Relaxed structures from a DFT study of interstitial O at the (111) twin boundary in MnP-type NiSi

They can include metastable forms and reference structures, such as a clean host or a free molecule. Learned potentials proposed many of the starting structures, and made any amorphous part.

A slab (Ni120OSi120), relaxed in r2SCAN with the first 42 atoms held:
241
Lattice="10.3848 6.2326 0 -7.9396 6.2326 0 0 0 37.08" pbc="T T F"
Si -6.46 6.604 17.323
Si -0.352 6.603 17.323
Si 5.756 6.603 17.323
Ni -4.723 5.061 17.432
Ni 1.385 5.062 17.432
Ni 7.494 5.061 17.432
Si -2.501 4.282 17.643
Si 3.607 4.282 17.643
Si 1.776 10.515 17.643
Ni 2.162 2.571 17.686
Si -0.055 3.265 17.675
Ni 0.33 8.804 17.686
Ni 6.438 8.804 17.686
Si -1.886 9.498 17.675
Si 4.222 9.498 17.675
Si -4.05 7.264 17.844
Si 2.059 7.263 17.844
Si 8.167 7.263 17.844
Ni 0.085 1.333 18.978
Ni -0.811 5.036 18.977
Ni 5.298 5.035 18.977
Ni -1.746 7.565 18.978
Ni 4.362 7.565 18.978
Ni 3.466 11.268 18.977
Si -4.04 7.27 20.108
Si 2.068 7.269 20.108
Si 8.176 7.269 20.108
Ni 2.168 2.575 20.275
Si -0.048 3.268 20.272
Si -2.494 4.283 20.309
Si 3.614 4.283 20.309
Ni 0.337 8.808 20.275
Ni 6.445 8.808 20.275
Si -1.879 9.5 20.272
Si 4.229 9.5 20.272
Si 1.783 10.516 20.309
Ni -4.713 5.064 20.511
Ni 1.395 5.064 20.511
Ni 7.504 5.064 20.511
Si -6.449 6.605 20.629
Si -0.341 6.605 20.629
Si 5.767 6.605 20.629
Ni -0.963 1.004 6.497
Ni -2.794 7.237 6.497
Ni 3.314 7.237 6.497
Ni -1.705 4.904 6.859
Ni 4.404 4.904 6.859
Ni 2.572 11.137 6.859
Si -5.634 5.259 7.184
Si 0.474 5.259 7.184
Si 6.582 5.259 7.184
Si 0.713 1.937 7.528
Si -1.795 2.807 7.472
Si 4.313 2.807 7.472
Si -1.118 8.17 7.528
Si 4.99 8.17 7.528
Si 2.482 9.04 7.472
Ni -3.955 3.654 7.608
Ni 2.153 3.654 7.608
Ni 0.322 9.887 7.608
Ni -5.078 7.374 7.868
Ni 1.031 7.374 7.867
Ni 7.139 7.374 7.867
Si -3.359 5.822 8.051
Si 2.749 5.822 8.051
Si 8.857 5.822 8.052
Ni -7.156 6.221 8.805
Ni -1.048 6.221 8.805
Ni 5.061 6.221 8.805
Ni -0.143 3.717 8.913
Ni 5.965 3.717 8.913
Ni 4.134 9.949 8.914
Si -4.021 4.031 9.792
Si 2.087 4.031 9.792
Si 0.255 10.264 9.792
Ni -2.259 2.54 9.915
Ni 3.849 2.54 9.915
Ni 2.017 8.773 9.915
Si -0.001 1.762 10.108
Si -5.481 6.993 10.109
Si 0.628 6.993 10.109
Si 6.736 6.993 10.109
Si -1.832 7.995 10.108
Si 4.276 7.994 10.108
Ni -3.241 6.224 10.314
Ni 2.867 6.224 10.314
Ni 8.975 6.224 10.314
Si -1.518 4.677 10.48
Si 4.591 4.677 10.48
Si 2.759 10.909 10.48
Ni -5.394 4.999 11.28
Ni 0.714 4.999 11.28
Ni 6.822 4.999 11.28
Ni 1.689 2.504 11.529
Ni -0.143 8.737 11.529
Ni 5.965 8.737 11.528
Si -2.162 2.818 12.206
Si 3.947 2.818 12.206
Si 2.115 9.05 12.206
Ni -0.446 1.295 12.438
Ni -2.278 7.528 12.438
Ni 3.83 7.528 12.438
Si -3.677 5.761 12.603
Si 2.431 5.761 12.603
Si 8.539 5.761 12.603
Si -6.139 6.751 12.669
Si -0.031 6.751 12.669
Si 6.078 6.751 12.669
Ni -1.43 4.987 12.79
Ni 4.679 4.987 12.79
Ni 2.847 11.219 12.79
Si 0.279 3.456 13.023
Si -1.553 9.688 13.023
Si 4.556 9.688 13.023
Ni -3.562 3.761 13.736
Ni 2.547 3.761 13.736
Ni 0.715 9.994 13.736
Ni -4.411 7.509 13.989
Ni 1.697 7.509 13.989
Ni 7.805 7.51 13.989
Si -0.324 1.559 14.729
Si -2.155 7.791 14.73
Si 3.953 7.791 14.729
Ni -6.545 6.266 14.98
Ni -0.437 6.266 14.98
Ni 5.671 6.266 14.98
Si -1.846 4.52 15.084
Si 4.263 4.52 15.084
Si 2.431 10.752 15.084
Si -4.311 5.506 15.171
Si 1.797 5.506 15.17
Si 7.906 5.506 15.171
Ni 0.403 3.723 15.306
Ni -1.429 9.956 15.306
Ni 4.679 9.956 15.306
Si 2.115 2.203 15.479
Si 0.284 8.435 15.479
Si 6.391 8.435 15.479
Ni -1.718 2.548 16.219
Ni -3.549 8.781 16.219
Ni 2.559 8.781 16.219
Ni -2.574 6.267 16.495
Ni 3.534 6.267 16.494
Ni 9.643 6.267 16.495
Ni -2.559 6.27 21.448
Ni 3.548 6.27 21.45
Ni 9.656 6.27 21.453
Ni -1.706 2.55 21.735
Ni -3.539 8.784 21.734
Ni 2.569 8.785 21.734
Si 2.129 2.2 22.478
Si 0.295 8.436 22.476
Si 6.408 8.432 22.477
Ni 0.418 3.72 22.637
Ni -1.415 9.955 22.636
Ni 4.698 9.955 22.63
Si -4.297 5.507 22.773
Si 1.809 5.505 22.771
Si 7.917 5.506 22.774
Si -1.831 4.523 22.868
Si 4.276 4.524 22.869
Si 2.447 10.756 22.872
Ni -6.533 6.267 22.98
Ni -0.426 6.268 22.977
Ni 5.683 6.266 22.979
Si -0.31 1.559 23.221
Si -2.144 7.792 23.216
Si 3.968 7.795 23.212
Ni -4.398 7.505 23.966
Ni 1.712 7.508 23.956
Ni 7.822 7.504 23.963
Ni -3.545 3.76 24.212
Ni 2.56 3.759 24.213
Ni 0.728 9.996 24.213
Si 0.3 3.446 24.927
Si -1.535 9.679 24.924
Si 4.577 9.685 24.918
Ni -1.414 4.988 25.165
Ni 4.695 4.986 25.168
Ni 2.865 11.223 25.172
Si -3.66 5.758 25.338
Si 2.45 5.761 25.332
Si -6.112 6.747 25.303
Si -0.002 6.742 25.286
Si 6.105 6.742 25.292
Si 8.563 5.759 25.351
Ni -0.419 1.289 25.514
Ni -2.253 7.521 25.507
Ni 3.856 7.526 25.497
Si -2.136 2.814 25.73
Si 3.957 2.81 25.732
Si 2.138 9.052 25.72
Ni -0.12 8.727 26.429
Ni 5.997 8.738 26.425
Ni 1.696 2.496 26.457
Ni -5.364 4.977 26.661
Ni 0.741 4.982 26.654
Ni 6.852 4.973 26.658
Si -1.5 4.679 27.467
Si 4.612 4.676 27.475
Si 2.775 10.925 27.489
Ni -3.211 6.203 27.615
Ni 2.907 6.225 27.595
Ni 8.992 6.213 27.633
Si 6.74 6.96 27.847
Si -1.801 7.955 27.827
Si 4.315 7.977 27.817
Si 0.029 1.714 27.859
Si -5.47 6.94 27.891
Si 0.637 6.952 27.865
Ni -2.223 2.5 28.008
Ni 3.863 2.5 27.999
Ni 2.039 8.729 27.976
Si 2.172 4.082 28.148
Si -3.965 4.049 28.173
Si 0.322 10.278 28.171
Ni -0.096 3.716 28.926
Ni 5.998 3.704 28.958
Ni 4.164 9.952 28.965
Ni -1.084 6.191 29.246
Ni 5.029 6.209 29.224
Ni -7.188 6.216 29.289
Si 9.005 5.804 30.02
Si -3.239 5.88 30.006
Si 2.894 5.91 29.984
Ni -5.095 7.358 30.139
Ni 1.023 7.356 30.088
Ni 7.131 7.368 30.053
Ni 2.247 3.637 30.304
Si 2.487 9.02 30.344
Ni 0.339 9.822 30.331
Si 0.7 2.006 30.415
Si 4.354 2.734 30.369
Si -1.818 2.857 30.387
Ni -3.942 3.629 30.352
Si -1.223 8.179 30.384
Si 4.887 8.197 30.387
Si -5.536 5.216 30.636
Si 0.625 5.208 30.551
Si 6.711 5.232 30.57
O -0.627 2.276 31.424

A slab (Ni120OSi120), relaxed in r2SCAN with the first 42 atoms held:
241
Lattice="10.3848 6.2326 0 -7.9396 6.2326 0 0 0 37.08" pbc="T T F"
Si -6.46 6.604 17.323
Si -0.352 6.603 17.323
Si 5.756 6.603 17.323
Ni -4.723 5.061 17.432
Ni 1.385 5.062 17.432
Ni 7.494 5.061 17.432
Si -2.501 4.282 17.643
Si 3.607 4.282 17.643
Si 1.776 10.515 17.643
Ni 2.162 2.571 17.686
Si -0.055 3.265 17.675
Ni 0.33 8.804 17.686
Ni 6.438 8.804 17.686
Si -1.886 9.498 17.675
Si 4.222 9.498 17.675
Si -4.05 7.264 17.844
Si 2.059 7.263 17.844
Si 8.167 7.263 17.844
Ni 0.085 1.333 18.978
Ni -0.811 5.036 18.977
Ni 5.298 5.035 18.977
Ni -1.746 7.565 18.978
Ni 4.362 7.565 18.978
Ni 3.466 11.268 18.977
Si -4.04 7.27 20.108
Si 2.068 7.269 20.108
Si 8.176 7.269 20.108
Ni 2.168 2.575 20.275
Si -0.048 3.268 20.272
Si -2.494 4.283 20.309
Si 3.614 4.283 20.309
Ni 0.337 8.808 20.275
Ni 6.445 8.808 20.275
Si -1.879 9.5 20.272
Si 4.229 9.5 20.272
Si 1.783 10.516 20.309
Ni -4.713 5.064 20.511
Ni 1.395 5.064 20.511
Ni 7.504 5.064 20.511
Si -6.449 6.605 20.629
Si -0.341 6.605 20.629
Si 5.767 6.605 20.629
Ni -0.963 1.003 6.498
Ni -2.794 7.235 6.498
Ni 3.314 7.235 6.498
Ni -1.704 4.902 6.86
Ni 4.404 4.902 6.86
Ni 2.572 11.134 6.86
Si -5.633 5.257 7.184
Si 0.475 5.257 7.185
Si 6.583 5.257 7.184
Si 0.714 1.936 7.529
Si -1.795 2.805 7.473
Si 4.314 2.805 7.473
Si -1.118 8.168 7.529
Si 4.99 8.168 7.529
Si 2.482 9.038 7.473
Ni -3.955 3.652 7.609
Ni 2.154 3.652 7.609
Ni 0.322 9.885 7.609
Ni -5.077 7.372 7.869
Ni 1.031 7.372 7.869
Ni 7.139 7.372 7.868
Si -3.359 5.82 8.052
Si 2.75 5.82 8.052
Si 8.858 5.82 8.052
Ni -7.155 6.219 8.806
Ni -1.047 6.22 8.806
Ni 5.061 6.219 8.806
Ni -0.143 3.715 8.914
Ni 5.965 3.715 8.914
Ni 4.134 9.948 8.914
Si -4.021 4.029 9.793
Si 2.087 4.03 9.793
Si 0.256 10.262 9.793
Ni -2.259 2.539 9.916
Ni 3.849 2.539 9.916
Ni 2.018 8.771 9.916
Si -0.001 1.76 10.109
Si -5.48 6.992 10.11
Si 0.628 6.991 10.11
Si 6.736 6.992 10.11
Si -1.832 7.993 10.109
Si 4.276 7.993 10.109
Ni -3.241 6.222 10.315
Ni 2.867 6.222 10.315
Ni 8.975 6.222 10.314
Si -1.517 4.675 10.481
Si 4.591 4.675 10.481
Si 2.759 10.908 10.481
Ni -5.394 4.998 11.281
Ni 0.714 4.998 11.281
Ni 6.822 4.998 11.281
Ni 1.689 2.503 11.529
Ni -0.143 8.735 11.529
Ni 5.966 8.736 11.529
Si -2.162 2.816 12.206
Si 3.947 2.817 12.206
Si 2.115 9.049 12.206
Ni -0.446 1.294 12.439
Ni -2.278 7.527 12.439
Ni 3.83 7.527 12.439
Si -3.677 5.761 12.603
Si 2.431 5.761 12.604
Si 8.539 5.76 12.603
Si -6.139 6.75 12.669
Si -0.03 6.75 12.669
Si 6.078 6.75 12.669
Ni -1.43 4.985 12.79
Ni 4.679 4.985 12.791
Ni 2.847 11.218 12.791
Si 0.279 3.455 13.023
Si -1.552 9.687 13.023
Si 4.556 9.687 13.023
Ni -3.562 3.76 13.736
Ni 2.546 3.76 13.736
Ni 0.715 9.993 13.736
Ni -4.411 7.509 13.989
Ni 1.697 7.509 13.99
Ni 7.805 7.508 13.989
Si -0.324 1.558 14.73
Si -2.155 7.791 14.73
Si 3.953 7.791 14.73
Ni -6.545 6.265 14.98
Ni -0.437 6.266 14.98
Ni 5.671 6.265 14.98
Si -1.846 4.519 15.084
Si 4.262 4.519 15.085
Si 2.431 10.752 15.084
Si -4.311 5.505 15.171
Si 1.797 5.505 15.171
Si 7.906 5.505 15.171
Ni 0.403 3.723 15.307
Ni -1.429 9.955 15.306
Ni 4.68 9.956 15.307
Si 2.115 2.202 15.48
Si 0.284 8.435 15.48
Si 6.392 8.435 15.479
Ni -1.718 2.548 16.219
Ni -3.549 8.781 16.219
Ni 2.559 8.781 16.219
Ni -2.574 6.267 16.495
Ni 3.534 6.267 16.494
Ni 9.643 6.267 16.495
Ni 9.658 6.27 21.446
Ni -2.564 6.272 21.454
Ni 3.546 6.269 21.458
Ni -1.708 2.548 21.728
Ni -3.54 8.785 21.737
Ni 2.571 8.785 21.737
Si 2.127 2.204 22.479
Si 0.294 8.429 22.472
Si 6.401 8.436 22.477
Ni 0.413 3.722 22.637
Ni -1.416 9.952 22.636
Ni 4.692 9.958 22.645
Si -4.304 5.511 22.776
Si 1.808 5.505 22.776
Si 7.916 5.503 22.769
Si -1.843 4.519 22.854
Si 4.277 4.523 22.885
Si 2.445 10.759 22.87
Ni -6.537 6.271 22.984
Ni -0.427 6.263 22.967
Ni 5.68 6.266 22.984
Si -0.318 1.559 23.213
Si -2.144 7.794 23.223
Si 3.968 7.795 23.224
Ni -4.398 7.506 23.964
Ni 1.713 7.508 23.957
Ni 7.81 7.497 23.96
Ni -3.566 3.769 24.211
Ni 2.551 3.767 24.218
Ni 0.724 9.994 24.201
Si 0.292 3.452 24.924
Si -1.546 9.701 24.925
Si 4.574 9.692 24.941
Ni -1.42 4.982 25.126
Ni 4.677 4.994 25.211
Ni 2.863 11.234 25.174
Si 8.548 5.747 25.343
Si 6.097 6.74 25.303
Si -6.112 6.753 25.298
Si -0.025 6.75 25.265
Si -3.649 5.765 25.377
Si 2.431 5.767 25.356
Ni -0.435 1.282 25.501
Ni -2.266 7.534 25.516
Ni 3.854 7.531 25.518
Si -2.155 2.805 25.698
Si 3.95 2.821 25.72
Si 2.14 9.066 25.715
Ni 1.683 2.505 26.439
Ni 5.983 8.724 26.44
Ni -0.12 8.75 26.414
Ni -5.35 4.993 26.689
Ni 0.716 4.997 26.683
Ni 6.849 4.968 26.688
Si -1.582 4.631 27.394
Si 4.646 4.665 27.54
Si 2.779 10.93 27.484
Ni 2.939 6.204 27.621
Ni 8.981 6.196 27.622
Ni -3.244 6.221 27.739
Si 0.005 1.721 27.824
Si 0.72 7.012 27.752
Si -1.804 7.986 27.818
Si 6.723 6.937 27.903
Si -5.516 6.965 27.872
Si 4.323 7.992 27.861
Ni -2.262 2.483 27.966
Ni 3.879 2.482 27.961
Ni 2.073 8.762 27.986
Si -3.971 4.024 28.199
Si 2.144 4.035 28.186
Si 0.306 10.271 28.205
Ni -0.156 3.715 28.897
Ni -0.945 6.134 28.942
Ni 4.169 10.008 29.002
Ni 5.954 3.652 29.149
Ni -7.245 6.223 29.27
Ni 4.999 6.225 29.296
Si 2.85 5.872 30.008
Si 8.939 5.864 30.009
Ni 1.042 7.38 30.007
Si -3.24 6.047 30.146
Ni 7.09 7.398 30.129
Ni -5.161 7.51 30.057
Si 4.047 3.178 30.213
Si -1.839 2.858 30.323
Si -1.131 8.009 30.325
Si 0.479 1.992 30.408
Ni -3.941 3.739 30.395
Ni 1.955 3.689 30.382
Si 4.878 8.268 30.427
Si 2.466 9.062 30.361
Ni 0.284 9.825 30.384
Si 0.477 5.297 30.529
Si -5.534 5.353 30.605
Si 6.677 5.256 30.691
O -2.248 7.03 31.127

A slab (Ni120OSi120), relaxed in r2SCAN with the first 42 atoms held:
241
Lattice="10.3848 6.2326 0 -7.9396 6.2326 0 0 0 37.08" pbc="T T F"
Si -6.46 6.604 17.323
Si -0.352 6.603 17.323
Si 5.756 6.603 17.323
Ni -4.723 5.061 17.432
Ni 1.385 5.062 17.432
Ni 7.494 5.061 17.432
Si -2.501 4.282 17.643
Si 3.607 4.282 17.643
Si 1.776 10.515 17.643
Ni 2.162 2.571 17.686
Si -0.055 3.265 17.675
Ni 0.33 8.804 17.686
Ni 6.438 8.804 17.686
Si -1.886 9.498 17.675
Si 4.222 9.498 17.675
Si -4.05 7.264 17.844
Si 2.059 7.263 17.844
Si 8.167 7.263 17.844
Ni 0.085 1.333 18.978
Ni -0.811 5.036 18.977
Ni 5.298 5.035 18.977
Ni -1.746 7.565 18.978
Ni 4.362 7.565 18.978
Ni 3.466 11.268 18.977
Si -4.04 7.27 20.108
Si 2.068 7.269 20.108
Si 8.176 7.269 20.108
Ni 2.168 2.575 20.275
Si -0.048 3.268 20.272
Si -2.494 4.283 20.309
Si 3.614 4.283 20.309
Ni 0.337 8.808 20.275
Ni 6.445 8.808 20.275
Si -1.879 9.5 20.272
Si 4.229 9.5 20.272
Si 1.783 10.516 20.309
Ni -4.713 5.064 20.511
Ni 1.395 5.064 20.511
Ni 7.504 5.064 20.511
Si -6.449 6.605 20.629
Si -0.341 6.605 20.629
Si 5.767 6.605 20.629
O -0.233 5.135 5.776
Ni -0.949 1.018 6.517
Ni 3.355 7.244 6.482
Ni -2.78 7.286 6.495
Ni -1.831 4.855 6.719
Ni 4.443 4.884 6.845
Ni 2.582 11.12 6.861
Si 6.612 5.246 7.191
Si -5.63 5.261 7.184
Si 0.512 5.253 7.196
Si 0.727 1.95 7.539
Si -1.785 2.812 7.525
Si 4.331 2.81 7.513
Si 5.019 8.164 7.532
Si 2.506 9.025 7.474
Ni 2.177 3.643 7.634
Ni -3.944 3.653 7.612
Si -1.088 8.167 7.557
Ni 0.352 9.877 7.622
Ni -5.063 7.369 7.878
Ni 1.066 7.36 7.896
Ni 7.161 7.366 7.88
Si -3.354 5.821 8.021
Si 2.797 5.812 8.017
Si 8.878 5.814 8.053
Ni -7.152 6.221 8.797
Ni -1.037 6.181 8.766
Ni 5.083 6.212 8.805
Ni -0.097 3.713 8.932
Ni 5.989 3.716 8.934
Ni 4.154 9.944 8.915
Si -4.008 4.02 9.801
Si 2.13 4.026 9.813
Si 0.276 10.26 9.802
Ni -2.239 2.53 9.928
Ni 3.871 2.526 9.935
Ni 2.031 8.766 9.919
Si 0.02 1.749 10.115
Si -5.469 6.978 10.112
Si 0.623 6.988 10.11
Si 6.749 6.989 10.117
Si -1.819 7.976 10.097
Si 4.29 7.986 10.108
Ni -3.227 6.209 10.298
Ni 2.86 6.223 10.283
Ni 8.989 6.217 10.319
Si -1.503 4.667 10.471
Si 4.599 4.681 10.491
Si 2.778 10.905 10.478
Ni -5.38 4.986 11.291
Ni 0.723 4.991 11.272
Ni 6.832 4.992 11.282
Ni 1.699 2.496 11.536
Ni -0.135 8.724 11.526
Ni 5.974 8.729 11.538
Si -2.15 2.815 12.213
Si 3.957 2.817 12.218
Si 2.122 9.044 12.207
Ni -0.438 1.29 12.443
Ni -2.271 7.521 12.433
Ni 3.833 7.519 12.434
Si -3.668 5.757 12.602
Si 2.444 5.751 12.591
Si 8.546 5.756 12.607
Si -6.13 6.742 12.671
Si -0.021 6.741 12.668
Si 6.083 6.744 12.674
Ni -1.423 4.983 12.784
Ni 4.692 4.979 12.803
Ni 2.853 11.213 12.79
Si 0.286 3.454 13.024
Si -1.54 9.68 13.024
Si 4.56 9.68 13.026
Ni -3.556 3.757 13.737
Ni 2.552 3.757 13.74
Ni 0.724 9.987 13.738
Ni -4.406 7.505 13.99
Ni 1.704 7.501 13.988
Ni 7.81 7.505 13.99
Si -0.32 1.556 14.733
Si -2.152 7.787 14.728
Si 3.957 7.786 14.728
Ni -6.54 6.262 14.981
Ni -0.432 6.262 14.978
Ni 5.677 6.261 14.983
Si -1.842 4.519 15.083
Si 4.266 4.518 15.091
Si 2.436 10.751 15.085
Si -4.307 5.501 15.171
Si 1.801 5.501 15.169
Si 7.91 5.501 15.172
Ni 0.407 3.72 15.309
Ni -1.423 9.951 15.306
Ni 4.683 9.95 15.307
Si 2.119 2.198 15.48
Si 0.288 8.43 15.479
Si 6.395 8.43 15.48
Ni -1.716 2.547 16.218
Ni -3.546 8.778 16.219
Ni 2.561 8.779 16.218
Ni -2.572 6.266 16.495
Ni 3.534 6.267 16.493
Ni 9.644 6.267 16.496
Ni -2.56 6.27 21.451
Ni 3.548 6.27 21.451
Ni 9.656 6.27 21.45
Ni -1.707 2.552 21.734
Ni -3.539 8.784 21.734
Ni 2.569 8.784 21.734
Si 2.127 2.201 22.477
Si 0.295 8.434 22.477
Si 6.404 8.434 22.477
Ni 0.417 3.723 22.634
Ni -1.414 9.955 22.634
Ni 4.694 9.955 22.634
Si -4.3 5.507 22.773
Si 1.808 5.508 22.773
Si 7.916 5.507 22.772
Si -1.833 4.524 22.87
Si 4.276 4.524 22.87
Si 2.444 10.756 22.87
Ni -6.536 6.268 22.978
Ni -0.428 6.268 22.979
Ni 5.681 6.268 22.979
Si -0.312 1.561 23.217
Si -2.143 7.794 23.217
Si 3.965 7.794 23.217
Ni -4.398 7.507 23.961
Ni 1.71 7.507 23.961
Ni 7.818 7.507 23.961
Ni -3.552 3.763 24.211
Ni 2.557 3.763 24.21
Ni 0.725 9.996 24.211
Si 0.295 3.453 24.923
Si -1.536 9.686 24.923
Si 4.572 9.686 24.923
Ni -1.418 4.991 25.171
Ni 4.69 4.991 25.171
Ni 2.859 11.223 25.171
Si -3.662 5.761 25.341
Si 2.446 5.761 25.341
Si 8.554 5.761 25.341
Si -6.115 6.745 25.293
Si -0.006 6.745 25.293
Si 6.102 6.745 25.293
Ni -0.424 1.293 25.507
Ni -2.255 7.526 25.507
Ni 3.853 7.526 25.507
Si -2.147 2.818 25.722
Si 3.962 2.818 25.722
Si 2.13 9.051 25.722
Ni 1.706 2.501 26.434
Ni -0.126 8.733 26.434
Ni 5.983 8.733 26.434
Ni -5.369 4.981 26.662
Ni 0.739 4.981 26.662
Ni 6.847 4.981 26.662
Si -1.506 4.684 27.48
Si 4.602 4.684 27.48
Si 2.77 10.917 27.48
Ni -3.217 6.216 27.619
Ni 2.892 6.216 27.618
Ni 9 6.216 27.619
Si 0.029 1.733 27.831
Si -1.802 7.966 27.831
Si 4.306 7.966 27.831
Si -5.478 6.956 27.867
Si 0.63 6.955 27.867
Si 6.738 6.955 27.867
Ni -2.245 2.503 27.985
Ni 3.863 2.503 27.985
Ni 2.031 8.736 27.985
Si -3.958 4.058 28.172
Si 2.15 4.058 28.172
Si 0.319 10.291 28.172
Ni -0.111 3.72 28.952
Ni 5.997 3.72 28.952
Ni 4.166 9.952 28.952
Ni -7.19 6.207 29.249
Ni -1.082 6.207 29.25
Ni 5.026 6.207 29.25
Si -3.228 5.892 30.006
Si 2.881 5.892 30.006
Si 8.989 5.892 30.006
Ni -5.089 7.363 30.094
Ni 1.019 7.363 30.094
Ni 7.127 7.363 30.094
Si -1.77 2.764 30.346
Si 4.339 2.764 30.346
Ni -3.912 3.621 30.337
Ni 2.197 3.621 30.337
Si 2.507 8.997 30.346
Ni 0.365 9.853 30.337
Si 0.614 1.978 30.392
Si -1.217 8.211 30.392
Si 4.891 8.211 30.392
Si -5.512 5.215 30.598
Si 0.597 5.215 30.598
Si 6.705 5.215 30.598
